Relaxed structures from a DFT study of CH2 adsorbed on Si-terminated C49-TiSi2(021) (axes a < c < b)

They can include metastable forms and reference structures, such as a clean host or a free molecule. Learned potentials proposed many of the starting structures, and made any amorphous part.

A slab (CH2Si60Ti30), relaxed in rev-vdW-DF2 with the first 50 atoms held:
93
Lattice="11.7086 0 0 -1.6479 11.592 0 0 0 22.5" pbc="T T F"
Si 1.822 2.099 6
Si 10.859 4.418 6
Si 8.188 6.736 6
Si 5.517 9.055 6
Si 2.845 11.373 6
Si 8.806 2.053 6.371
Si 6.135 4.371 6.371
Si 3.464 6.689 6.371
Si 0.793 9.008 6.371
Si 9.83 11.326 6.371
Ti 7.108 0.096 7.026
Ti 4.437 2.414 7.026
Ti 1.766 4.732 7.026
Ti -0.906 7.051 7.026
Ti 8.132 9.369 7.026
Ti 11.299 2.226 7.299
Ti 8.627 4.544 7.299
Ti 5.956 6.863 7.299
Ti 3.285 9.181 7.299
Ti 0.614 11.499 7.299
Si 9.6 0.269 7.954
Si 6.929 2.587 7.954
Si 4.258 4.906 7.954
Si 1.586 7.224 7.954
Si -1.085 9.543 7.954
Si 4.876 0.222 8.325
Si 2.205 2.541 8.325
Si -0.466 4.859 8.325
Si 8.571 7.177 8.325
Si 5.9 9.496 8.325
Si 0.732 0.844 9.162
Si 9.77 3.162 9.162
Si 7.098 5.481 9.162
Si 4.427 7.799 9.162
Si 1.756 10.117 9.162
Si 7.717 0.797 9.533
Si 5.045 3.115 9.533
Si 2.374 5.434 9.533
Si -0.297 7.752 9.533
Si 8.74 10.07 9.533
Ti 3.347 1.158 10.188
Ti 0.676 3.477 10.188
Ti 9.713 5.795 10.188
Ti 7.042 8.114 10.188
Ti 4.371 10.432 10.188
Ti 10.209 0.97 10.46
Ti 7.538 3.289 10.46
Ti 4.866 5.607 10.46
Ti 2.195 7.926 10.46
Ti -0.476 10.244 10.46
Si 5.846 1.338 11.135
Si 3.176 3.659 11.146
Si 0.501 5.976 11.135
Si 9.536 8.293 11.137
Si 6.869 10.609 11.137
Si 1.118 1.288 11.483
Si 10.179 3.643 11.504
Si 7.51 5.959 11.513
Si 4.843 8.274 11.513
Si 2.174 10.591 11.504
Si 8.706 1.946 12.32
Si 6.035 4.271 12.336
Si 3.38 6.575 12.335
Si 0.701 8.893 12.319
Si 9.727 11.208 12.334
Si 3.929 1.82 12.797
Si 1.25 4.146 12.797
Si 10.294 6.466 12.806
Si 7.62 8.78 12.821
Si 4.954 11.101 12.806
Ti 11.232 2.179 13.315
Ti 8.589 4.492 13.32
Ti 5.909 6.808 13.345
Ti 3.239 9.135 13.319
Ti 0.576 11.426 13.314
Ti 6.464 2.049 13.611
Ti 1.119 6.688 13.609
Ti 10.161 9.008 13.615
Ti 7.488 11.327 13.616
Ti 3.779 4.353 13.741
Si 1.992 2.294 14.331
Si 4.805 0.115 14.362
Si -0.562 4.774 14.362
Si 8.501 7.079 14.37
Si 5.812 9.412 14.371
Si 8.889 2.157 14.636
Si 6.248 4.472 14.646
Si 3.548 6.815 14.646
Si 0.884 9.104 14.635
Si 9.93 11.441 14.649
C 2.911 3.351 15.518
H 3.663 2.825 16.12
H 2.287 4.023 16.122

A slab (CH2Si60Ti30), relaxed in rev-vdW-DF2 with the first 50 atoms held:
93
Lattice="11.7086 0 0 -1.6479 11.592 0 0 0 22.5" pbc="T T F"
Si 1.822 2.099 6
Si 10.859 4.418 6
Si 8.188 6.736 6
Si 5.517 9.055 6
Si 2.845 11.373 6
Si 8.806 2.053 6.371
Si 6.135 4.371 6.371
Si 3.464 6.689 6.371
Si 0.793 9.008 6.371
Si 9.83 11.326 6.371
Ti 7.108 0.096 7.026
Ti 4.437 2.414 7.026
Ti 1.766 4.732 7.026
Ti -0.906 7.051 7.026
Ti 8.132 9.369 7.026
Ti 11.299 2.226 7.299
Ti 8.627 4.544 7.299
Ti 5.956 6.863 7.299
Ti 3.285 9.181 7.299
Ti 0.614 11.499 7.299
Si 9.6 0.269 7.954
Si 6.929 2.587 7.954
Si 4.258 4.906 7.954
Si 1.586 7.224 7.954
Si -1.085 9.543 7.954
Si 4.876 0.222 8.325
Si 2.205 2.541 8.325
Si -0.466 4.859 8.325
Si 8.571 7.177 8.325
Si 5.9 9.496 8.325
Si 0.732 0.844 9.162
Si 9.77 3.162 9.162
Si 7.098 5.481 9.162
Si 4.427 7.799 9.162
Si 1.756 10.117 9.162
Si 7.717 0.797 9.533
Si 5.045 3.115 9.533
Si 2.374 5.434 9.533
Si -0.297 7.752 9.533
Si 8.74 10.07 9.533
Ti 3.347 1.158 10.188
Ti 0.676 3.477 10.188
Ti 9.713 5.795 10.188
Ti 7.042 8.114 10.188
Ti 4.371 10.432 10.188
Ti 10.209 0.97 10.46
Ti 7.538 3.289 10.46
Ti 4.866 5.607 10.46
Ti 2.195 7.926 10.46
Ti -0.476 10.244 10.46
Si 5.847 1.341 11.136
Si 3.171 3.657 11.138
Si 0.5 5.976 11.141
Si 9.542 8.292 11.143
Si 6.869 10.609 11.138
Si 1.137 1.318 11.502
Si 10.186 3.633 11.512
Si 7.506 5.96 11.512
Si 4.841 8.267 11.502
Si 2.175 10.6 11.518
Si 8.72 1.931 12.324
Si 6.028 4.268 12.324
Si 3.337 6.593 12.339
Si 9.753 11.186 12.339
Si 0.719 8.924 12.353
Si 3.936 1.844 12.815
Si 1.245 4.158 12.814
Si 10.26 6.426 12.771
Si 7.636 8.773 12.813
Si 4.966 11.111 12.817
Ti 11.26 2.156 13.329
Ti 8.561 4.468 13.316
Ti 5.893 6.814 13.329
Ti 3.288 9.128 13.326
Ti 0.562 11.495 13.326
Ti 6.475 2.064 13.614
Ti 3.773 4.39 13.622
Ti 1.008 6.735 13.649
Ti 7.51 11.309 13.622
Ti 10.22 8.901 13.653
Si -0.592 4.704 14.327
Si 8.434 7.032 14.327
Si 4.826 0.166 14.386
Si 2.122 2.46 14.353
Si 5.832 9.401 14.354
Si 8.904 2.133 14.64
Si 6.201 4.478 14.64
Si 3.485 6.828 14.653
Si 1.117 9.381 14.734
Si 9.965 11.367 14.653
C -0.025 8.063 15.311
H 0.372 7.184 15.858
H -0.955 8.338 15.852

A slab (CH2Si60Ti30), relaxed in rev-vdW-DF2 with the first 50 atoms held:
93
Lattice="11.7086 0 0 -1.6479 11.592 0 0 0 22.5" pbc="T T F"
Si 1.822 2.099 6
Si 10.859 4.418 6
Si 8.188 6.736 6
Si 5.517 9.055 6
Si 2.845 11.373 6
Si 8.806 2.053 6.371
Si 6.135 4.371 6.371
Si 3.464 6.689 6.371
Si 0.793 9.008 6.371
Si 9.83 11.326 6.371
Ti 7.108 0.096 7.026
Ti 4.437 2.414 7.026
Ti 1.766 4.732 7.026
Ti -0.906 7.051 7.026
Ti 8.132 9.369 7.026
Ti 11.299 2.226 7.299
Ti 8.627 4.544 7.299
Ti 5.956 6.863 7.299
Ti 3.285 9.181 7.299
Ti 0.614 11.499 7.299
Si 9.6 0.269 7.954
Si 6.929 2.587 7.954
Si 4.258 4.906 7.954
Si 1.586 7.224 7.954
Si -1.085 9.543 7.954
Si 4.876 0.222 8.325
Si 2.205 2.541 8.325
Si -0.466 4.859 8.325
Si 8.571 7.177 8.325
Si 5.9 9.496 8.325
Si 0.732 0.844 9.162
Si 9.77 3.162 9.162
Si 7.098 5.481 9.162
Si 4.427 7.799 9.162
Si 1.756 10.117 9.162
Si 7.717 0.797 9.533
Si 5.045 3.115 9.533
Si 2.374 5.434 9.533
Si -0.297 7.752 9.533
Si 8.74 10.07 9.533
Ti 3.347 1.158 10.188
Ti 0.676 3.477 10.188
Ti 9.713 5.795 10.188
Ti 7.042 8.114 10.188
Ti 4.371 10.432 10.188
Ti 10.209 0.97 10.46
Ti 7.538 3.289 10.46
Ti 4.866 5.607 10.46
Ti 2.195 7.926 10.46
Ti -0.476 10.244 10.46
Si 5.846 1.337 11.132
Si 3.185 3.655 11.121
Si 9.537 8.304 11.121
Si 6.867 10.613 11.132
Si 0.49 5.961 11.16
Si 1.163 1.317 11.504
Si 10.183 3.639 11.511
Si 7.507 5.973 11.504
Si 4.841 8.283 11.516
Si 2.176 10.595 11.516
Si 6.049 4.271 12.32
Si 3.37 6.586 12.324
Si 0.704 8.901 12.324
Si 9.743 11.227 12.321
Si 8.725 1.958 12.35
Si 3.932 1.825 12.802
Si 1.284 4.105 12.804
Si 10.25 6.484 12.806
Si 7.619 8.785 12.802
Si 4.956 11.106 12.809
Ti 11.268 2.158 13.301
Ti 8.563 4.505 13.3
Ti 5.908 6.812 13.338
Ti 3.244 9.134 13.348
Ti 0.57 11.445 13.339
Ti 6.463 2.053 13.589
Ti 3.801 4.361 13.605
Ti 1.126 6.694 13.625
Ti 10.149 9.013 13.606
Ti 7.489 11.323 13.589
Si -0.519 4.795 14.269
Si 4.797 0.138 14.36
Si 2.163 2.417 14.368
Si 8.454 7.117 14.368
Si 5.827 9.406 14.36
Si 6.239 4.45 14.642
Si 3.548 6.786 14.637
Si 0.876 9.105 14.637
Si 9.894 11.439 14.643
Si 8.862 2.113 14.702
C 10.103 3.54 15.337
H 10.823 3.035 16.007
H 9.5 4.185 16.002
